Relaxed structures: Fm-3m TbTe(100) on P-4m2 AlGaAs2(100) [zincblende (110)]

6 cells of TbTe(100) on 5 of AlGaAs2(100), with [01-3] along [02-1]; the film is strained by +2.8% and −2.7% in the plane and +0.2% along its normal. The learned potential PET-MAD placed the film on the substrate, for up to three pairs of terminations. DFT then relaxed up to 6 Å on each side of the interface, with the rest of the substrate held and the rest of the film rigid, and the same atoms of each slab alone.

The interface (30 Al, 60 As, 30 Ga, 24 Tb and 24 Te atoms), relaxed in r2SCAN+rVV10:
168
Lattice="-7.9918 5.6719 0 -3.9959 -11.3438 0 0 0 50.4" pbc="T T F"
As -4.005 -10.103 7.6
As -8.001 -4.431 7.6
As -4.005 -4.431 7.6
As -8.001 1.241 7.6
As -4.005 1.241 7.6
Al -6.002 -8.917 8.258
Al -9.998 -3.245 8.258
Al -6.002 -3.245 8.258
Al -2.006 -3.245 8.258
Al -6.002 2.427 8.258
Ga -3.996 -11.322 9.748
Ga -7.992 -5.65 9.748
Ga -3.996 -5.65 9.748
Ga -7.992 0.022 9.748
Ga -3.996 0.022 9.748
As -9.991 -7.084 9.84
As -5.995 -7.084 9.84
As -9.991 -1.412 9.84
As -5.995 -1.412 9.84
As -1.999 -1.412 9.84
As -3.999 -9.939 11.814
Al -5.996 -8.516 11.84
As -7.995 -4.267 11.814
As -3.999 -4.267 11.814
Al -9.992 -2.844 11.84
Al -5.996 -2.844 11.84
Al -2 -2.844 11.84
As -7.995 1.404 11.814
As -3.999 1.405 11.814
Al -5.996 2.828 11.84
As -5.994 -7.093 13.825
Ga -7.992 -5.672 13.825
Ga -3.996 -5.672 13.825
As -9.99 -1.421 13.825
As -5.994 -1.421 13.825
As -1.998 -1.421 13.825
Ga -7.992 0 13.825
Ga -3.996 0 13.825
Ga 0 0 13.825
As -5.994 4.251 13.825
As -3.996 -9.923 15.823
Al -5.994 -8.508 15.823
As -7.992 -4.251 15.823
As -3.996 -4.251 15.823
Al -9.99 -2.836 15.823
Al -5.994 -2.836 15.823
Al -1.998 -2.836 15.823
As -7.992 1.421 15.823
As -3.996 1.421 15.823
Al -5.994 2.836 15.823
As -5.994 -7.093 17.821
Ga -7.992 -5.672 17.821
Ga -3.996 -5.672 17.821
As -9.99 -1.421 17.821
As -5.994 -1.421 17.821
As -1.998 -1.421 17.821
Ga -7.992 0 17.821
Ga -3.996 0 17.821
Ga 0 0 17.821
As -5.994 4.251 17.821
As -3.996 -9.923 19.819
Al -5.994 -8.508 19.819
As -7.992 -4.251 19.819
As -3.996 -4.251 19.819
Al -9.99 -2.836 19.819
Al -5.994 -2.836 19.819
Al -1.998 -2.836 19.819
As -7.992 1.421 19.819
As -3.996 1.421 19.819
Al -5.994 2.836 19.819
As -5.994 -7.093 21.817
Ga -7.992 -5.672 21.817
Ga -3.996 -5.672 21.817
As -9.99 -1.421 21.817
As -5.994 -1.421 21.817
As -1.998 -1.421 21.817
Ga -7.992 0 21.817
Ga -3.996 0 21.817
Ga 0 0 21.817
As -5.994 4.251 21.817
As -3.996 -9.923 23.815
Al -5.994 -8.508 23.815
As -7.992 -4.251 23.815
As -3.996 -4.251 23.815
Al -9.99 -2.836 23.815
Al -5.994 -2.836 23.815
Al -1.998 -2.836 23.815
As -7.992 1.421 23.815
As -3.996 1.421 23.815
Al -5.994 2.836 23.815
As -9.973 -7.099 25.837
As -6 -7.093 25.83
Ga -4.002 -5.689 25.8
As -9.988 -1.439 25.808
As -5.994 -1.437 25.833
As -2.002 -1.43 25.829
Ga -7.999 -0.036 25.774
Ga -3.996 0.008 25.805
Ga -7.986 5.633 25.763
Ga -7.978 -5.638 25.867
As -3.986 -9.885 27.682
As -4.004 -4.275 27.789
Al -9.917 -2.89 27.78
Al -6.02 -2.871 27.835
Al -1.982 -2.906 27.8
As -8.007 1.325 27.779
As -3.985 1.567 27.77
Al -5.928 -8.399 27.912
Al -6.118 2.86 27.873
As -7.981 -4.367 27.977
Ga -3.893 -0.308 29.234
Ga -3.986 -11.076 29.754
As -9.959 -1.603 29.829
As -1.956 -1.578 29.882
As -5.915 -1.423 29.897
Ga -8.125 0.063 29.896
As -5.897 -7.106 29.998
Ga -3.872 -5.457 29.957
As -6.144 3.939 30.048
Ga -8.097 -5.691 30.23
Tb -3.971 -2.657 31.644
Tb -6.297 1.394 31.729
Tb -10.095 -0.542 32.304
Tb -8.094 4.968 32.287
Tb -6.17 -8.077 32.592
Tb -8.203 -4.32 32.898
Te -3.274 0.342 32.946
Te -3.223 -9.103 33.12
Te -9.082 2.224 33.147
Te -5.181 -5.188 33.224
Te -7.171 -1.439 33.199
Te -9.145 -7.295 33.295
Tb -3.244 0.373 36.119
Tb -3.225 -9.081 36.197
Te -6.211 -8.137 36.197
Tb -5.191 -5.292 36.231
Te -8.208 -4.348 36.22
Tb -7.186 -1.499 36.203
Te -0.236 -0.569 36.217
Tb -9.193 2.258 36.204
Tb -9.229 -7.187 36.256
Te -2.208 -6.249 36.269
Te -4.196 -2.46 36.334
Te -6.205 1.321 36.364
Te -3.204 -9.091 39.196
Te -9.197 -7.2 39.196
Te -5.202 -5.309 39.196
Te -1.206 -3.419 39.196
Te -7.199 -1.528 39.196
Te -3.204 0.363 39.196
Tb -6.195 -8.149 39.675
Tb -8.193 -4.368 39.675
Tb -4.197 -2.477 39.675
Tb -10.191 -0.587 39.675
Tb -6.195 1.304 39.675
Tb -8.193 5.085 39.675
Tb -9.191 -7.2 42.136
Tb -5.196 -5.309 42.136
Tb -11.189 -3.418 42.136
Tb -7.193 -1.528 42.136
Tb -3.198 0.363 42.136
Tb -9.192 2.254 42.136
Te -6.196 -8.145 42.786
Te -8.194 -4.364 42.786
Te -4.197 -2.473 42.786
Te -10.191 -0.583 42.786
Te -6.196 1.308 42.786
Te -8.193 5.089 42.786

The strained slab of Fm-3m TbTe(100) alone (24 Tb and 24 Te atoms), relaxed in r2SCAN+rVV10:
48
Lattice="-7.9918 5.6719 0 -3.9959 -11.3438 0 0 0 23.04" pbc="T T F"
Te -9.188 -7.189 6.508
Te -5.19 -5.298 6.503
Te -11.183 -3.409 6.505
Te -7.189 -1.517 6.505
Te -3.195 0.375 6.507
Te -9.188 2.265 6.505
Tb -6.188 -8.133 7.203
Tb -8.185 -4.354 7.202
Tb -4.192 -2.462 7.202
Tb -10.187 -0.571 7.202
Tb -6.194 1.319 7.202
Tb -8.191 5.101 7.202
Tb -9.187 -7.189 9.615
Tb -5.194 -5.3 9.612
Tb -11.188 -3.407 9.613
Tb -7.193 -1.517 9.613
Tb -3.191 0.371 9.615
Tb -9.189 2.264 9.614
Te -6.193 -8.135 10.207
Te -8.192 -4.352 10.206
Te -4.195 -2.463 10.206
Te -10.19 -0.571 10.206
Te -6.191 1.318 10.205
Te -8.188 5.1 10.206
Te -3.207 -9.076 12.912
Te -9.201 -7.185 12.912
Te -5.205 -5.295 12.912
Te -1.209 -3.404 12.912
Te -7.203 -1.513 12.912
Te -3.207 0.377 12.912
Tb -6.199 -8.135 13.391
Tb -2.203 -6.244 13.391
Tb -8.197 -4.354 13.391
Tb -4.201 -2.463 13.391
Tb -0.205 -0.572 13.391
Tb -6.199 1.318 13.391
Tb -3.201 -9.076 15.852
Tb -9.195 -7.185 15.852
Tb -5.199 -5.294 15.852
Tb -1.203 -3.404 15.852
Tb -7.197 -1.513 15.852
Tb -3.201 0.377 15.852
Te -6.199 -8.131 16.502
Te -2.203 -6.24 16.502
Te -8.197 -4.349 16.502
Te -4.201 -2.459 16.502
Te -0.205 -0.568 16.502
Te -6.199 1.323 16.502

The interface (30 Al, 60 As, 30 Ga, 24 Tb and 24 Te atoms), relaxed in r2SCAN+rVV10:
168
Lattice="-7.9918 5.6719 0 -3.9959 -11.3438 0 0 0 50.4" pbc="T T F"
As -5.997 -7.261 7.676
As -9.993 -1.589 7.676
As -5.997 -1.589 7.676
As -2.001 -1.589 7.676
As -5.997 4.082 7.676
Ga -7.995 -6.09 8.368
Ga -3.999 -6.09 8.368
Ga -7.995 -0.418 8.368
Ga -3.999 -0.418 8.368
Ga -7.995 5.254 8.368
Al -5.994 -8.497 9.808
Al -9.99 -2.825 9.808
Al -5.994 -2.825 9.808
Al -1.998 -2.825 9.808
Al -5.994 2.846 9.808
As -3.998 -9.912 9.926
As -7.994 -4.241 9.926
As -3.998 -4.24 9.926
As -7.994 1.431 9.926
As -3.998 1.431 9.926
As -5.991 -7.128 11.88
Ga -7.988 -5.69 11.924
Ga -3.992 -5.69 11.924
As -9.987 -1.456 11.88
As -5.991 -1.456 11.88
As -1.995 -1.456 11.88
Ga -7.988 -0.018 11.924
Ga -3.992 -0.018 11.924
As -5.991 4.216 11.88
Ga -7.988 5.654 11.924
As -3.996 -9.923 13.902
Al -5.994 -8.508 13.902
As -7.992 -4.251 13.902
As -3.996 -4.251 13.902
Al -9.99 -2.836 13.902
Al -5.994 -2.836 13.902
Al -1.998 -2.836 13.902
As -7.992 1.421 13.902
As -3.996 1.421 13.902
Al -5.994 2.836 13.902
As -5.994 -7.093 15.9
Ga -7.992 -5.672 15.9
Ga -3.996 -5.672 15.9
As -9.99 -1.421 15.9
As -5.994 -1.421 15.9
As -1.998 -1.421 15.9
Ga -7.992 0 15.9
Ga -3.996 0 15.9
Ga 0 0 15.9
As -5.994 4.251 15.9
As -3.996 -9.923 17.898
Al -5.994 -8.508 17.898
As -7.992 -4.251 17.898
As -3.996 -4.251 17.898
Al -9.99 -2.836 17.898
Al -5.994 -2.836 17.898
Al -1.998 -2.836 17.898
As -7.992 1.421 17.898
As -3.996 1.421 17.898
Al -5.994 2.836 17.898
As -5.994 -7.093 19.896
Ga -7.992 -5.672 19.896
Ga -3.996 -5.672 19.896
As -9.99 -1.421 19.896
As -5.994 -1.421 19.896
As -1.998 -1.421 19.896
Ga -7.992 0 19.896
Ga -3.996 0 19.896
Ga 0 0 19.896
As -5.994 4.251 19.896
As -3.996 -9.923 21.894
Al -5.994 -8.508 21.894
As -7.992 -4.251 21.894
As -3.996 -4.251 21.894
Al -9.99 -2.836 21.894
Al -5.994 -2.836 21.894
Al -1.998 -2.836 21.894
As -7.992 1.421 21.894
As -3.996 1.421 21.894
Al -5.994 2.836 21.894
As -5.994 -7.093 23.892
Ga -7.992 -5.672 23.892
Ga -3.996 -5.672 23.892
As -9.99 -1.421 23.892
As -5.994 -1.421 23.892
As -1.998 -1.421 23.892
Ga -7.992 0 23.892
Ga -3.996 0 23.892
Ga 0 0 23.892
As -5.994 4.251 23.892
As -4.01 -9.951 25.882
Al -5.988 -8.5 25.892
As -8.005 -4.263 25.9
As -4.022 -4.207 25.865
Al -10.001 -2.848 25.886
Al -6.019 -2.817 25.889
Al -2.026 -2.817 25.91
As -8.012 1.427 25.915
As -3.979 1.42 25.884
Al -5.992 2.807 25.888
As -10.063 -1.339 27.806
Ga -8.024 5.542 27.798
As -6.005 -7.07 27.863
Ga -8.017 -5.638 27.941
Ga -4.081 -5.597 27.86
As -5.976 -1.396 27.89
Ga -8.006 -0.023 27.903
Ga -3.966 0.011 27.876
As -5.987 4.203 27.911
As -2.053 -1.529 28.021
As -3.878 -10.153 29.783
Al -10.188 -2.64 29.848
Al -6.064 2.627 29.767
As -8.106 -4.148 29.863
Al -6.053 -2.749 29.927
As -3.831 1.643 29.89
Al -5.613 -8.265 29.978
As -8.035 1.233 30.031
As -4.127 -4.577 30.106
Al -2.163 -3.038 30.189
Tb -1.984 -0.198 31.021
Tb -9.747 -4.647 32.042
Tb -3.698 -6.729 32.148
Tb -7.397 -8.577 32.561
Tb -5.17 -3.072 32.664
Tb -7.408 0.672 32.746
Te -6.418 3.683 32.758
Te -6.594 -5.742 33.143
Te -8.393 -2.129 33.139
Te -4.565 -9.622 33.215
Te -2.333 -4.128 33.249
Te -4.398 -0.155 33.164
Te -7.481 -8.673 36.145
Te -7.408 0.776 36.141
Tb -6.464 3.638 36.081
Tb -4.477 -9.638 36.197
Tb -6.458 -5.848 36.156
Te -9.463 -4.894 36.246
Tb -2.453 -3.972 36.186
Te -5.449 -3.014 36.193
Tb -8.468 -2.058 36.152
Tb -4.389 -0.203 36.177
Te -3.473 -6.805 36.292
Te -1.438 -1.139 36.3
Te -4.46 -9.626 39.156
Te -6.458 -5.844 39.156
Te -2.462 -3.954 39.156
Te -8.456 -2.063 39.156
Te -4.46 -0.172 39.156
Te -6.458 3.609 39.156
Tb -7.452 -8.684 39.636
Tb -3.456 -6.794 39.636
Tb -9.45 -4.903 39.636
Tb -5.454 -3.013 39.636
Tb -1.458 -1.122 39.636
Tb -7.452 0.769 39.636
Tb -4.454 -9.625 42.096
Tb -6.452 -5.844 42.096
Tb -2.457 -3.953 42.096
Tb -8.45 -2.063 42.096
Tb -4.454 -0.172 42.096
Tb -6.452 3.609 42.096
Te -7.452 -8.68 42.747
Te -3.456 -6.79 42.747
Te -9.45 -4.899 42.747
Te -5.454 -3.008 42.747
Te -1.458 -1.118 42.747
Te -7.452 0.773 42.747
